Relaxed structures: bilayer NbRhTe4

The layers stand free in vacuum.

One layer alone (2 Nb, 2 Rh and 8 Te atoms), relaxed in r2SCAN+rVV10:
12
Lattice="3.7591 0 0 0 12.6473 0 0 0 25.92" pbc="T T F"
Te 0 4.092 14.294
Te 0 10.173 14.44
Te 1.88 0.807 14.79
Te 1.88 7.135 14.953
Nb 1.88 3.361 16.186
Rh 0 5.867 16.312
Rh 1.88 9.475 16.254
Nb 0 11.981 16.38
Te 0 8.208 17.612
Te 0 1.888 17.776
Te 1.88 5.17 18.125
Te 1.88 11.25 18.271
